Relaxed surfaces of Ge2SSe (R3m)

Miller indices refer to the conventional cell with roughly a = 3.8 Å, c = 19.6 Å. A slab's termination, or an adsorbate's site, needn't be the most stable one. Unless it was free, the lattice is the bulk crystal's, which may come from another functional.

A (10-14) slab (12 Ge, 6 S and 6 Se atoms), relaxed in r2SCAN+rVV10 with the first 8 atoms held:
24
Lattice="3.8315 0 0 0 8.1399 0 0 0 28.087" pbc="T T F"
Ge 0 3.573 12.521
Ge 0 7.545 12.584
Se 1.916 1.169 12.759
S 1.916 5.205 12.781
Ge 1.916 5.376 15.306
Ge 1.916 1.208 15.369
Se 0 2.973 15.545
S 0 7.009 15.566
Ge 0 3.616 7.079
Se 1.916 5.333 7.092
Ge 0 7.8 7.135
S 1.916 1.216 7.213
S 0 3.268 9.495
Ge 1.916 1.635 9.608
Ge 1.916 5.58 9.666
Se 0 7.371 9.695
Se 1.916 4.91 18.42
S 1.916 0.808 18.493
Ge 0 3.131 18.473
Ge 0 7.307 18.482
Ge 1.916 1.226 20.908
S 0 2.799 20.89
Ge 1.916 5.22 20.984
Se 0 6.93 21.067

A (11-20) slab (14 Ge, 7 S and 7 Se atoms), relaxed in r2SCAN+rVV10:
28
Lattice="6.6364 0 0 2.2121 6.8326 0 0 0 25.3946" pbc="T T F"
Ge 4.634 3.186 7.024
Se 6.619 4.618 6.961
Ge 2.473 6.773 7.044
S 2.199 1.129 7.098
S 5.517 1.362 8.616
Ge 1.093 3.218 8.736
Se 3.308 4.736 8.716
Ge 5.617 6.657 8.657
Ge 4.398 3.357 10.795
Se 6.527 4.567 10.799
Ge 0.011 0.026 10.87
S 2.058 1.13 10.866
S 5.487 1.321 12.697
Ge 7.624 3.146 12.697
Se 3.204 4.791 12.697
Ge 5.381 6.745 12.697
Ge 0.011 0.026 14.525
S 2.058 1.13 14.529
Ge 4.398 3.357 14.6
Se 6.527 4.567 14.595
Ge 1.093 3.218 16.658
Se 3.308 4.736 16.679
Ge 5.617 6.657 16.738
S 5.517 1.362 16.779
S 2.199 1.129 18.297
Ge 4.634 3.186 18.371
Se 6.619 4.618 18.433
Ge 2.473 6.773 18.351

A (10-17) slab (14 Ge, 7 S and 7 Se atoms), relaxed in r2SCAN+rVV10 with the first 12 atoms held:
28
Lattice="3.8315 0 0 -1.9158 10.3262 0 0 0 28.3906" pbc="T T F"
Se 0 8.049 11.341
Ge 1.916 6.303 11.648
S 0 4.103 12.469
Ge 1.916 2.461 12.658
Se 0 0.211 13.537
Ge 0 8.791 13.844
S 1.916 6.591 14.665
Ge 0 4.949 14.854
Se 1.916 2.699 15.732
Ge 0 0.952 16.039
S 0 9.079 16.86
Ge 1.916 7.437 17.049
Se 0 3.087 7.079
Ge 1.916 1.441 7.454
S 1.916 9.328 8.288
Ge 0 7.825 8.628
Se 1.916 5.53 9.187
Ge 0 3.834 9.515
S 1.916 1.587 9.98
Ge 0 0.025 10.455
Se 0 5.231 18.006
Ge 1.916 3.476 18.423
S 0 1.269 18.8
Ge 0 9.923 19.154
Se 1.916 7.865 20.036
Ge 0 6.216 20.385
S 1.916 3.48 20.977
Ge 0 1.954 21.185

A (1 0 -1 10) slab (14 Ge, 7 S and 7 Se atoms), relaxed in r2SCAN+rVV10 with the first 12 atoms held:
28
Lattice="3.8315 0 0 0 13.0009 0 0 0 24.9609" pbc="T T F"
Se 0 8.087 10.438
S 1.916 1.565 10.472
Ge 0 12.979 10.936
Ge 1.916 6.417 11.035
S 0 4.388 12.216
Se 1.916 10.91 12.182
Ge 1.916 2.802 12.68
Ge 0 9.24 12.779
Se 0 0.732 13.926
S 1.916 7.211 13.96
Ge 0 5.625 14.424
Ge 1.916 12.064 14.523
Se 0 2.492 7.165
S 1.916 9.089 7.24
Ge 0 7.64 7.712
Ge 1.916 0.971 7.872
Se 1.916 5.296 8.767
S 0 11.783 8.845
Ge 0 3.695 9.404
Ge 1.916 10.262 9.35
Se 1.916 3.539 15.522
S 0 9.982 15.463
Ge 1.916 8.411 16.071
Ge 0 1.879 16.201
S 1.916 12.556 17.264
Se 0 6.335 17.36
Ge 0 11.108 17.711
Ge 1.916 4.749 17.845
